Relaxed point defects in N2MgLi4 (C2/m)

Each is one defect in a periodic cell, named by the atoms that it adds and removes. Nearby atoms may have rearranged, and its site needn't be the most stable one. Unless it was free, the lattice is the bulk crystal's, which may come from another functional.

Li in place of one N atom (Li49Mg12N23, charge -1, atomic moments summing to 0.4 μB), loosely relaxed in r2SCAN:
84
Lattice="5.7534 -5.3821 6.0743 5.7534 5.3821 6.0743 -7.7084 -5.3821 6.191" pbc="T T T"
Li 0.45 -1.819 2.234
Li 1.342 -0.012 3.238
Li -1.174 -1.629 3.802
N 0.793 -1.773 4.368
Li -4.17 -3.553 4.843
Li 2.642 -1.76 4.803
Li 2.641 1.756 4.81
N 4.604 -1.8 4.91
N 4.601 1.774 4.921
N -2.202 -3.628 4.961
Mg -0.097 -3.582 5.128
Li -2.791 -1.765 5.217
Mg 0.024 0.025 5.266
Li 4.043 -3.6 5.742
Li 4.16 -0.013 5.702
Li 4.07 3.573 5.752
Li 0.848 -5.342 6.427
Li 0.632 -1.836 6.693
Mg 4.81 -5.388 7.141
Mg -2.009 -3.386 7.062
Mg 4.868 -1.807 7.093
Mg 4.864 1.775 7.107
N 0.156 -3.653 7.317
N -6.538 -5.391 7.421
N 0.185 0.004 7.42
Li -4.642 -5.378 7.633
Li 2.164 -3.642 7.643
Li 2.157 0.02 7.557
Li -0.917 -5.314 7.816
N -2.8 -5.371 7.887
N 4.072 -3.567 7.89
N 4.035 -0.019 7.892
N 4.099 3.551 7.878
N -2.769 -1.741 8.065
Li 6.181 -3.586 8.337
Li -0.803 -1.538 8.52
Li 5.997 -0.014 8.538
Li 0.702 -5.51 8.822
Li -3.382 -7.283 9.099
Li 3.293 -5.307 9.12
Li -3.354 -3.508 9.1
Li 3.422 -1.896 9.063
Li 3.406 1.95 9.069
Li 0.42 -7.709 9.229
Li 0.399 -3.178 9.241
Li 7.226 -1.829 9.284
Li 7.217 1.793 9.294
Li 0.492 -0.03 9.47
Li -2.5 -5.392 9.942
Li 4.54 -3.656 9.936
Li 4.179 0.014 9.997
Li -2.411 -1.796 10.123
N 6.538 0.026 10.443
N -0.302 -9.1 10.48
N 6.544 -3.565 10.451
N -0.282 -1.709 10.486
Li 8.396 -0.021 10.751
Li 1.64 -5.33 10.931
Li 1.614 -1.898 10.905
N 3.718 -5.368 11.045
N 10.261 -0.011 11.043
N 3.583 -1.759 11.054
Mg 5.683 -1.745 11.216
Mg -0.926 -7.234 11.298
Mg -0.952 -3.546 11.314
Mg -1.105 -0.02 11.317
Li 3.061 -3.6 11.527
Li 3.065 -0.004 11.887
Li -0.306 -9.016 12.715
Li -0.265 -1.77 12.713
Li 6.366 -3.503 12.791
Li -0.369 -5.394 13.005
Mg 3.729 -5.428 13.105
Mg 3.794 -1.928 13.193
N 5.942 -1.646 13.418
N -0.756 -7.224 13.499
Li 1.205 -7.17 13.464
N -0.754 -3.562 13.506
Li 1.202 -3.617 13.479
Li 7.957 -1.706 13.706
N 3.004 -3.648 14.086
Li 4.912 -3.942 14.604
Li 2.437 -5.385 15.177
Li 3.348 -3.597 16.205

Li in place of one N atom (Li49Mg12N23, charge -3, atomic moments summing to 0.5 μB), loosely relaxed in r2SCAN:
84
Lattice="5.7534 -5.3821 6.0743 5.7534 5.3821 6.0743 -7.7084 -5.3821 6.191" pbc="T T T"
Li 0.477 -1.845 2.188
Li 1.367 -0.031 3.22
Li -1.131 -1.493 3.729
N 0.805 -1.715 4.342
Li -4.186 -3.57 4.804
Li 2.635 -1.788 4.769
Li 2.652 1.76 4.801
N -2.222 -3.622 4.916
N 4.567 -1.833 4.894
N 4.579 1.74 4.911
Li -2.865 -1.725 4.984
Mg -0.119 -3.503 5.106
Mg 0.034 0.086 5.275
Li 4.124 -0.039 5.705
Li 4.021 -3.622 5.76
Li 4.091 3.548 5.76
Li 0.795 -5.239 6.516
Li 0.692 -1.759 6.688
Mg -2.051 -3.341 6.984
Mg 4.883 -1.828 7.062
Mg 4.885 1.743 7.088
Mg 4.816 -5.4 7.155
N 0.069 -3.502 7.245
N -6.525 -5.417 7.422
N 0.178 0.042 7.411
Li -4.626 -5.373 7.588
Li 2.128 -3.577 7.674
Li 2.163 0.029 7.662
N 4.156 3.531 7.843
N -2.79 -5.333 7.866
N 4.097 -3.577 7.881
N 4.071 -0.044 7.857
Li -0.877 -5.153 7.974
N -2.766 -1.769 8.111
Li 6.16 -3.586 8.342
Li -0.761 -1.66 8.463
Li 6.047 -0.046 8.486
Li 3.398 -1.88 9.033
Li 3.388 2.017 9.038
Li 0.444 -7.926 9.148
Li -3.396 -7.332 9.067
Li 0.674 -5.832 9.086
Li 3.243 -5.087 9.139
Li -3.326 -3.529 9.069
Li 0.429 -3.239 9.195
Li 7.281 -1.867 9.241
Li 7.224 1.75 9.269
Li 0.466 -0.106 9.479
Li -2.534 -5.425 9.942
Li 4.537 -3.556 9.996
Li 4.223 0.041 9.963
Li -2.399 -1.818 10.11
N 6.527 0.092 10.431
N -0.339 -9.15 10.497
N 6.573 -3.513 10.451
N -0.296 -1.762 10.517
Li 1.66 -1.999 10.796
Li 8.365 -0.036 10.84
N 3.758 -5.326 11.002
Li 1.694 -5.213 11.013
N 10.252 -0.031 11.043
N 3.65 -1.757 11.069
Mg 5.736 -1.685 11.241
Mg -0.921 -7.231 11.251
Mg -0.966 -3.603 11.285
Mg -1.117 -0.068 11.341
Li 3.142 -3.569 11.703
Li 3.092 -0.011 11.855
Li -0.332 -9.03 12.7
Li -0.214 -1.816 12.68
Li 6.412 -3.458 12.838
Li -0.268 -5.42 12.947
Mg 3.687 -5.497 13.069
Mg 3.874 -1.847 13.239
Li 1.239 -7.102 13.369
Li 1.23 -3.724 13.425
N 5.981 -1.592 13.431
N -0.757 -7.249 13.478
N -0.749 -3.588 13.49
Li 8 -1.611 13.748
N 3.039 -3.607 14.07
Li 4.852 -4.039 14.613
Li 2.388 -5.416 15.184
Li 3.342 -3.619 16.224

Mg in place of one N atom (Li48Mg13N23, charge +1, atomic moments summing to 0.6 μB), loosely relaxed in r2SCAN:
84
Lattice="5.7534 -5.3821 6.0743 5.7534 5.3821 6.0743 -7.7084 -5.3821 6.191" pbc="T T T"
Li 0.496 -1.792 2.215
Li 1.328 -0.004 3.264
Li -1.145 -1.536 3.756
N 0.808 -1.751 4.344
Li -4.113 -3.465 4.796
Li 2.64 -1.735 4.823
Li 2.643 1.728 4.823
N 4.578 -1.796 4.957
N 4.581 1.783 4.959
N -2.165 -3.718 5.063
Mg -0.016 -3.5 5.108
Mg 0.048 0.004 5.289
Li -2.624 -1.8 5.374
Li 4.022 -3.603 5.77
Li 4.146 -0.006 5.8
Li 4.023 3.59 5.775
Li 1.087 -5.378 6.457
Li 0.629 -1.832 6.77
Mg 4.854 -5.388 7.133
Mg 4.872 -1.814 7.125
Mg 4.872 1.802 7.129
Mg -1.941 -3.437 7.163
N 0.19 -3.685 7.296
N -6.449 -5.385 7.441
N 0.193 0.001 7.44
Li 2.175 0.001 7.62
Li 2.178 -3.62 7.68
Li -4.532 -5.382 7.855
N 4.083 -3.593 7.897
N 4.057 -0.008 7.926
N 4.084 3.584 7.895
N -2.593 -5.381 7.957
N -2.737 -1.734 8.055
Li 6.241 -3.603 8.291
Mg -0.423 -5.383 8.449
Li -0.81 -1.474 8.572
Li 5.973 -0.01 8.637
Li 3.236 -5.364 9.059
Li 3.479 -1.945 9.125
Li 3.477 1.958 9.129
Li 0.458 -7.639 9.235
Li -3.318 -7.375 9.171
Li -3.306 -3.406 9.172
Li 0.465 -3.129 9.237
Li 7.277 -1.885 9.249
Li 7.271 1.859 9.254
Li 0.546 -0.003 9.493
Li 4.6 -3.821 9.846
Li -2.611 -5.389 10.047
Li 4.076 0.002 9.987
Li -2.395 -1.731 10.184
N 6.564 -3.625 10.416
N -0.24 -9.056 10.513
N -0.236 -1.712 10.514
N 6.511 0.005 10.537
Li 1.617 -5.379 10.738
Li 8.421 -0.008 10.681
Li 1.646 -1.927 10.871
N 3.716 -5.38 11.024
N 10.304 -0.006 11.045
N 3.595 -1.668 11.137
Mg 5.744 -1.874 11.184
Mg -0.999 -7.25 11.323
Mg -0.998 -3.519 11.324
Mg -1.039 -0.003 11.362
Li 3.131 -3.583 11.479
Li 2.669 -0.003 11.924
Li 4.71 0.002 12.099
Li -0.173 -9.017 12.727
Li -0.168 -1.752 12.727
Li 6.389 -3.545 12.849
Li -0.455 -5.385 13.032
Mg 3.743 -5.389 13.106
Mg 3.818 -1.94 13.24
N 5.946 -1.691 13.366
N -0.721 -7.229 13.484
Li 1.23 -7.112 13.488
Li 1.229 -3.66 13.486
N -0.721 -3.54 13.486
Li 7.932 -1.747 13.769
N 3.019 -3.653 14.121
Li 4.942 -3.919 14.643
Li 2.475 -5.383 15.175
Li 3.364 -3.655 16.259

Mg in place of one N atom (Li48Mg13N23, charge +3), loosely relaxed in r2SCAN:
84
Lattice="5.7534 -5.3821 6.0743 5.7534 5.3821 6.0743 -7.7084 -5.3821 6.191" pbc="T T T"
Mg 0.48 -1.765 2.27
Li 1.61 0.335 3.401
Li -1.478 -1.754 3.915
N 0.751 -1.758 4.3
Li 2.612 -1.784 4.636
N 4.546 -1.728 4.828
N 4.555 1.848 4.828
Li 2.634 2.039 4.838
Li -4.101 -3.57 4.893
N -2.106 -3.582 4.86
Mg -0.062 0.041 5.131
Mg 0.031 -3.528 5.243
Li 4.033 0.051 5.391
Li 4.094 -3.495 5.525
Li 4.334 3.65 5.596
Li -2.606 -1.764 5.741
Li 0.693 -5.336 6.65
Li 0.701 -1.714 6.588
Mg 4.778 1.771 6.928
Mg 4.637 -5.26 7.001
Mg 4.783 -1.689 6.978
Mg -1.866 -3.543 7.142
N 0.252 -3.521 7.33
N 0.263 0.048 7.299
Li 2.213 0 7.394
Li -4.453 -5.385 7.469
Li 2.169 -3.512 7.47
N 4.155 3.63 7.847
N -2.652 -5.354 7.892
N 4.022 -3.506 7.868
N -2.713 -1.764 7.888
N 4.048 0.101 7.951
Li 6.178 -0.172 8.313
Li -0.57 -5.348 8.413
Li 5.966 -3.358 8.426
Li -0.543 -1.766 8.391
Li -3.354 -7.105 9.012
Li -3.42 -3.597 9.029
Li 3.435 -1.846 8.986
Li 3.051 1.777 8.976
Li 3.42 -5.236 9.086
Li 7.272 -1.835 9.225
Li 5.116 1.412 9.227
Li 0.459 -7.129 9.317
Li 0.477 -3.584 9.316
Li 0.548 0.021 9.262
Li 7.42 1.594 9.287
Li -2.289 -5.36 9.909
Li -2.366 -1.842 9.854
Li 4.188 -0.125 10.044
Li 4.393 -3.518 10.065
N 6.508 0.105 10.334
N 6.55 -3.511 10.404
N -0.207 -1.765 10.443
N -0.207 -8.926 10.482
N -0.207 -5.332 10.463
Li 1.7 -1.739 10.762
Li 1.653 -5.377 10.875
Li 8.357 -0.065 10.854
N 3.594 -5.345 11.032
N 3.614 -1.778 11.029
Mg -1.08 0.038 11.023
N 10.305 0.07 10.965
Mg -1.026 -7.105 11.247
Mg -1.053 -3.573 11.182
Mg 5.753 -1.709 11.198
Li 3.082 -3.559 11.803
Li 3.167 0.023 11.853
Li -0.134 -1.85 12.442
Li 6.44 -3.539 12.631
Li -0.368 -8.887 12.651
Li -0.321 -5.305 12.679
Mg 3.878 -5.34 13.199
Mg 3.918 -1.795 13.191
N -0.797 -7.136 13.424
N 6.055 -1.747 13.384
Li 1.177 -7.122 13.545
N -0.784 -3.479 13.472
Li 8.004 -1.708 13.543
Li 1.211 -3.533 13.574
N 3.056 -3.553 14.004
Li 5.223 -3.576 14.484
Li 2.406 -5.317 15.136
Li 3.416 -3.456 15.999

Mg in place of one N atom (Li48Mg13N23, charge -1), loosely relaxed in r2SCAN:
84
Lattice="5.7534 -5.3821 6.0743 5.7534 5.3821 6.0743 -7.7084 -5.3821 6.191" pbc="T T T"
Li 0.525 -1.809 2.201
Li 1.347 -0.004 3.264
Li -1.122 -1.46 3.718
N 0.816 -1.723 4.338
Li -4.151 -3.433 4.76
Li 2.651 -1.732 4.799
Li 2.67 1.687 4.817
N -2.175 -3.721 5.042
N 4.585 -1.825 4.955
N 4.594 1.768 4.968
Mg -0.042 -3.457 5.091
Li -2.709 -1.77 5.224
Mg 0.063 0.031 5.311
Li 3.992 -3.62 5.785
Li 4.149 -0.027 5.797
Li 4.004 3.553 5.811
Li 1.105 -5.337 6.451
Li 0.658 -1.816 6.767
Mg -1.975 -3.393 7.122
Mg 4.886 -1.839 7.11
Mg 4.9 1.77 7.14
Mg 4.835 -5.408 7.153
N 0.145 -3.646 7.257
N -6.455 -5.395 7.453
N 0.211 0.012 7.454
Li 2.189 0.014 7.68
Li -4.522 -5.388 7.849
Li 2.159 -3.625 7.752
N -2.578 -5.369 7.937
N 4.096 -3.6 7.889
N 4.082 -0.044 7.9
N 4.115 3.55 7.873
N -2.745 -1.729 8.098
Li 6.214 -3.623 8.28
Mg -0.339 -5.356 8.488
Li -0.809 -1.488 8.58
Li 6.001 -0.086 8.63
Li 3.168 -5.241 9.137
Li 3.459 -1.939 9.113
Li 3.442 2.017 9.132
Li 0.446 -7.635 9.23
Li -3.318 -7.394 9.163
Li -3.259 -3.45 9.172
Li 0.463 -3.122 9.234
Li 7.333 -1.978 9.246
Li 7.257 1.812 9.271
Li 0.518 -0.006 9.526
Li 4.606 -3.773 9.885
Li -2.589 -5.418 10.043
Li 4.079 0.019 9.963
Li -2.414 -1.746 10.211
N 6.591 -3.611 10.413
N -0.293 -9.087 10.521
N -0.271 -1.698 10.529
N 6.506 0.044 10.539
Li 1.51 -5.374 10.733
Li 8.406 -0.04 10.68
Li 1.638 -1.974 10.823
N 3.759 -5.359 11.034
N 3.616 -1.663 11.117
N 10.268 -0.023 11.063
Mg 5.763 -1.854 11.174
Mg -0.955 -7.253 11.327
Mg -0.961 -3.535 11.324
Mg -1.075 -0.015 11.375
Li 3.067 -3.593 11.471
Li 2.66 -0.006 11.881
Li 4.715 0.025 12.112
Li -0.173 -9.033 12.722
Li -0.147 -1.758 12.702
Li 6.444 -3.509 12.867
Li -0.42 -5.399 13.031
Mg 3.739 -5.409 13.092
Mg 3.813 -1.947 13.223
N 5.926 -1.667 13.335
Li 1.245 -7.129 13.436
N -0.727 -7.245 13.519
Li 1.238 -3.659 13.456
N -0.71 -3.553 13.511
Li 7.934 -1.649 13.895
N 3.022 -3.661 14.126
Li 4.94 -3.929 14.638
Li 2.473 -5.384 15.189
Li 3.371 -3.652 16.286

Mg in place of one N atom (Li48Mg13N23, charge -3), loosely relaxed in r2SCAN:
84
Lattice="5.7534 -5.3821 6.0743 5.7534 5.3821 6.0743 -7.7084 -5.3821 6.191" pbc="T T T"
Li 0.322 -1.93 2.466
Li -1.451 -1.812 3.972
Li 1.46 -0.004 3.952
Li 2.592 -1.911 4.403
Li 2.59 1.911 4.407
N 0.64 -1.745 4.527
N -2.148 -3.565 4.928
N 4.541 -1.802 4.877
N 4.548 1.808 4.872
Li -4.199 -3.793 4.986
Mg -0.059 -3.555 5.16
Mg -0.26 -0.002 5.281
Li 3.985 0.004 5.423
Li 4.141 -3.579 5.584
Li 4.156 3.587 5.574
Li -2.79 -1.835 5.757
Li 0.644 -5.382 6.534
Li 0.739 -1.786 6.555
Li -3.778 -5.435 7.022
Mg 4.749 -1.781 7.011
Mg 4.751 1.789 7.012
Mg 4.756 -5.381 7.074
Mg -1.839 -3.564 7.186
N 0.294 -3.577 7.292
N 0.167 -0.004 7.365
Li 2.134 0 7.404
Li 2.177 -3.604 7.491
Mg -5.728 -5.356 7.896
N 4.004 -3.572 7.922
N -2.722 -1.772 7.876
N 3.962 0.003 7.854
N 4.002 3.576 7.923
N -2.294 -5.386 8.023
Li 6.037 0.001 8.027
Li -0.388 -5.387 8.421
Li -0.626 -1.697 8.353
Li 6.061 -3.445 8.549
Li -3.498 -6.744 9.046
Li 3.423 -5.386 9.046
Li -3.509 -4.008 9.021
Li 3.331 -1.806 9.053
Li 3.321 1.811 9.051
Li 7.14 -1.512 9.167
Li 7.131 1.512 9.174
Li 0.412 -7.327 9.309
Li 0.4 -3.456 9.313
Li 0.511 -0.024 9.305
Li -2.402 -2.033 9.839
Li 4.513 0.01 9.779
Li -2.099 -5.357 9.943
Li 4.291 -3.576 10.054
N -0.325 -8.886 10.373
N -0.323 -1.871 10.361
N 6.484 -0.001 10.394
N -0.17 -5.369 10.489
N 6.39 -3.642 10.606
Li 1.638 -5.383 10.748
Li 8.316 -0.001 10.891
N 3.481 -5.385 11.048
N 3.601 -1.826 11.01
Li 1.555 -1.611 11.046
N 10.207 0.007 10.968
Mg -1.112 -0.001 11.055
Mg 5.693 -1.828 11.232
Mg -1.068 -7.074 11.275
Mg -1.063 -3.667 11.288
Li 3.47 -0.003 11.627
Li 2.958 -3.553 11.844
Li -0.368 -8.833 12.516
Li -0.352 -1.914 12.536
Li 6.482 -3.599 12.635
Li 0.003 -5.377 12.764
Mg 3.739 -5.389 13.204
Mg 3.928 -1.833 13.272
N -0.838 -7.079 13.415
N -0.837 -3.675 13.423
N 6.053 -1.804 13.367
Li 7.935 -1.778 13.552
Li 1.145 -7.599 13.738
Li 1.15 -3.161 13.751
N 3.033 -3.625 13.959
Li 5.123 -3.712 14.448
Li 2.363 -5.375 15.165
Li 3.348 -3.352 15.93

Mg in place of one N atom (Li48Mg13N23, charge +2, atomic moments summing to 0.3 μB), loosely relaxed in r2SCAN:
84
Lattice="5.7534 -5.3821 6.0743 5.7534 5.3821 6.0743 -7.7084 -5.3821 6.191" pbc="T T T"
Li 0.496 -1.789 2.229
Li 1.324 -0.003 3.269
Li -1.159 -1.555 3.763
N 0.802 -1.753 4.349
Li -4.111 -3.487 4.844
Li 2.643 -1.729 4.82
Li 2.646 1.722 4.822
N 4.598 -1.789 4.953
N 4.601 1.777 4.954
N -2.162 -3.717 5.072
Mg -0.009 -3.506 5.103
Mg 0.035 0.005 5.274
Li -2.615 -1.809 5.41
Li 4.042 -3.603 5.742
Li 4.046 3.591 5.747
Li 4.153 -0.005 5.804
Li 1.092 -5.376 6.452
Li 0.592 -1.823 6.757
Mg 4.854 -5.388 7.125
Mg 4.866 -1.815 7.127
Mg 4.868 1.803 7.13
Mg -1.935 -3.438 7.173
N 0.217 -3.695 7.319
N -6.451 -5.384 7.446
N 0.173 0.001 7.423
Li 2.187 -3.555 7.56
Li 2.162 0.002 7.585
Li -4.527 -5.383 7.868
N 4.045 -3.596 7.916
N 4.042 -0.007 7.935
N 4.049 3.587 7.914
N -2.578 -5.381 7.975
N -2.735 -1.734 8.048
Li 6.238 -3.604 8.305
Mg -0.448 -5.382 8.443
Li -0.818 -1.45 8.572
Li 5.958 -0.013 8.651
Li 3.255 -5.365 9.025
Li 3.483 -1.917 9.124
Li 3.484 1.927 9.127
Li 0.46 -7.673 9.226
Li -3.319 -7.382 9.171
Li -3.308 -3.398 9.172
Li 0.469 -3.093 9.229
Li 7.279 -1.884 9.248
Li 7.271 1.856 9.252
Li 0.561 -0.004 9.483
Li 4.585 -3.802 9.854
Li -2.633 -5.389 10.048
Li 4.078 0.001 10
Li -2.386 -1.721 10.166
N 6.558 -3.622 10.422
N -0.221 -9.064 10.496
N -0.217 -1.703 10.498
N 6.516 0.006 10.538
Li 8.427 -0.008 10.672
Li 1.607 -5.381 10.839
Li 1.648 -1.906 10.92
N 3.67 -5.382 10.995
N 10.315 -0.005 11.043
N 3.598 -1.674 11.145
Mg 5.752 -1.868 11.179
Mg -0.987 -7.289 11.332
Mg -0.985 -3.48 11.332
Mg -1.024 -0.002 11.36
Li 3.138 -3.578 11.51
Li 2.683 -0.005 11.944
Li 4.721 0.002 12.102
Li -0.162 -1.742 12.749
Li -0.167 -9.026 12.752
Li 6.35 -3.553 12.835
Li -0.473 -5.384 13.059
Mg 3.731 -5.388 13.103
Mg 3.825 -1.941 13.25
N 5.977 -1.677 13.391
N -0.728 -7.236 13.476
Li 1.226 -7.118 13.494
Li 1.226 -3.653 13.494
N -0.726 -3.533 13.477
Li 7.942 -1.814 13.644
N 3.021 -3.652 14.116
Li 4.933 -3.945 14.643
Li 2.471 -5.382 15.167
Li 3.373 -3.664 16.241

Mg in place of one N atom (Li48Mg13N23, charge +4, atomic moments summing to 0.4 μB), loosely relaxed in r2SCAN:
84
Lattice="5.7534 -5.3821 6.0743 5.7534 5.3821 6.0743 -7.7084 -5.3821 6.191" pbc="T T T"
Mg 0.437 -1.841 2.309
Li 1.645 0.274 3.514
Li -1.501 -1.744 3.922
N 0.771 -1.721 4.295
Li 2.621 -1.832 4.664
N 4.547 -1.73 4.821
N 4.55 1.839 4.82
Li 2.635 2.064 4.845
N -2.093 -3.571 4.855
Li -4.082 -3.549 4.892
Mg -0.079 0.052 5.144
Mg 0.04 -3.516 5.243
Li 4.021 0.045 5.359
Li 4.123 -3.496 5.526
Li 4.365 3.635 5.6
Li -2.606 -1.753 5.752
Li 0.702 -5.328 6.648
Li 0.695 -1.701 6.611
Mg 4.774 1.745 6.919
Mg 4.516 -5.263 6.993
Mg 4.781 -1.683 6.972
Mg -1.858 -3.533 7.142
N 0.256 -3.512 7.329
N 0.261 0.058 7.311
Li -4.444 -5.357 7.375
Li 2.22 0.003 7.372
Li 2.172 -3.494 7.466
N 4.17 3.627 7.834
N -2.674 -5.347 7.885
N 4.029 -3.502 7.869
N -2.719 -1.764 7.893
N 4.048 0.092 7.955
Li 6.171 -0.192 8.327
Li -0.567 -5.34 8.408
Li -0.55 -1.751 8.403
Li 5.952 -3.328 8.453
Li -3.372 -7.094 9.001
Li -3.432 -3.612 9.019
Li 3.438 -1.847 8.988
Li 3.057 1.762 8.978
Li 3.398 -5.208 9.112
Li 7.295 -1.833 9.225
Li 5.112 1.379 9.243
Li 0.473 -7.111 9.314
Li 0.492 -3.584 9.309
Li 0.607 0.025 9.255
Li 7.44 1.568 9.281
Li -2.402 -1.869 9.843
Li -2.295 -5.363 9.891
Li 4.186 -0.141 10.039
Li 4.393 -3.511 10.082
N 6.519 0.111 10.334
N 6.557 -3.516 10.398
N -0.2 -8.933 10.516
N -0.21 -5.33 10.454
N -0.2 -1.764 10.458
Li 1.713 -1.742 10.759
Li 1.646 -5.371 10.888
Li 8.36 -0.075 10.863
Mg -1.104 0.031 10.927
N 3.586 -5.339 11.045
N 3.62 -1.779 11.03
N 10.31 0.062 10.974
Mg -1.035 -7.081 11.234
Mg -1.067 -3.586 11.159
Mg 5.759 -1.704 11.205
Li 3.079 -3.556 11.812
Li 3.204 0.031 11.847
Li -0.123 -1.904 12.412
Li -0.403 -8.844 12.586
Li 6.439 -3.536 12.645
Li -0.31 -5.298 12.683
Mg 3.873 -5.333 13.214
Mg 3.928 -1.793 13.192
N -0.798 -7.14 13.428
N 6.064 -1.741 13.39
Li 1.177 -7.126 13.537
N -0.779 -3.464 13.474
Li 8.009 -1.717 13.547
Li 1.22 -3.542 13.577
N 3.055 -3.544 14.014
Li 5.221 -3.58 14.496
Li 2.397 -5.321 15.134
Li 3.396 -3.428 15.994

Mg in place of one N atom (Li48Mg13N23, charge -2, atomic moments summing to 0.4 μB), loosely relaxed in r2SCAN:
84
Lattice="5.7534 -5.3821 6.0743 5.7534 5.3821 6.0743 -7.7084 -5.3821 6.191" pbc="T T T"
Li 0.307 -1.947 2.462
Li -1.466 -1.806 3.962
Li 1.558 -0.005 4.043
Li 2.609 -1.978 4.442
Li 2.608 1.977 4.444
N 0.67 -1.739 4.497
N -2.159 -3.564 4.944
N 4.54 -1.799 4.864
N 4.547 1.806 4.861
Li -4.174 -3.744 4.956
Mg -0.052 -3.541 5.151
Mg -0.259 -0.003 5.255
Li 4.015 0.004 5.448
Li 4.154 -3.584 5.586
Li 4.168 3.594 5.573
Li -2.781 -1.825 5.766
Li 0.65 -5.383 6.541
Li 0.74 -1.777 6.556
Li -3.79 -5.433 6.963
Mg 4.743 -1.786 7.008
Mg 4.742 1.796 7.012
Mg 4.77 -5.381 7.076
Mg -1.842 -3.558 7.188
N 0.287 -3.57 7.286
N 0.161 -0.004 7.362
Li 2.132 0.001 7.398
Li 2.174 -3.598 7.495
N 3.962 0.003 7.837
N 4.006 -3.575 7.918
N -2.731 -1.775 7.887
N 4.003 3.58 7.922
Mg -5.747 -5.358 7.965
N -2.319 -5.386 8.003
Li 6.03 0.002 7.994
Li -0.406 -5.388 8.413
Li -0.622 -1.691 8.363
Li 6.046 -3.425 8.544
Li -3.496 -6.762 9.021
Li 3.407 -5.389 9.048
Li -3.505 -3.985 8.997
Li 3.324 1.801 9.047
Li 3.336 -1.795 9.051
Li 7.129 -1.495 9.16
Li 7.12 1.498 9.166
Li 0.403 -7.315 9.31
Li 0.391 -3.471 9.315
Li 0.518 -0.025 9.313
Li 4.529 0.013 9.746
Li -2.417 -2.035 9.837
Li -2.113 -5.356 9.926
Li 4.276 -3.585 10.044
N -0.305 -8.917 10.413
N -0.304 -1.837 10.401
N 6.466 0 10.394
N -0.179 -5.368 10.473
N 6.421 -3.649 10.575
Li 1.631 -5.384 10.752
Li 8.299 0.001 10.895
N 3.589 -1.831 11.027
Li 1.58 -1.666 11.014
N 10.186 0.009 10.96
N 3.476 -5.387 11.053
Mg -1.16 0.002 11.068
Mg 5.7 -1.844 11.22
Mg -1.068 -7.069 11.276
Mg -1.062 -3.67 11.288
Li 3.58 -0.006 11.633
Li 2.967 -3.568 11.853
Li -0.383 -8.83 12.537
Li 6.48 -3.609 12.635
Li -0.367 -1.915 12.555
Li 0.003 -5.375 12.761
Mg 3.74 -5.392 13.219
Mg 3.918 -1.839 13.276
N -0.844 -7.079 13.41
N -0.844 -3.671 13.417
N 6.043 -1.812 13.359
Li 7.931 -1.785 13.553
Li 1.137 -7.57 13.735
Li 1.143 -3.188 13.747
N 3.025 -3.627 13.972
Li 5.126 -3.719 14.458
Li 2.341 -5.374 15.16
Li 3.332 -3.347 15.928
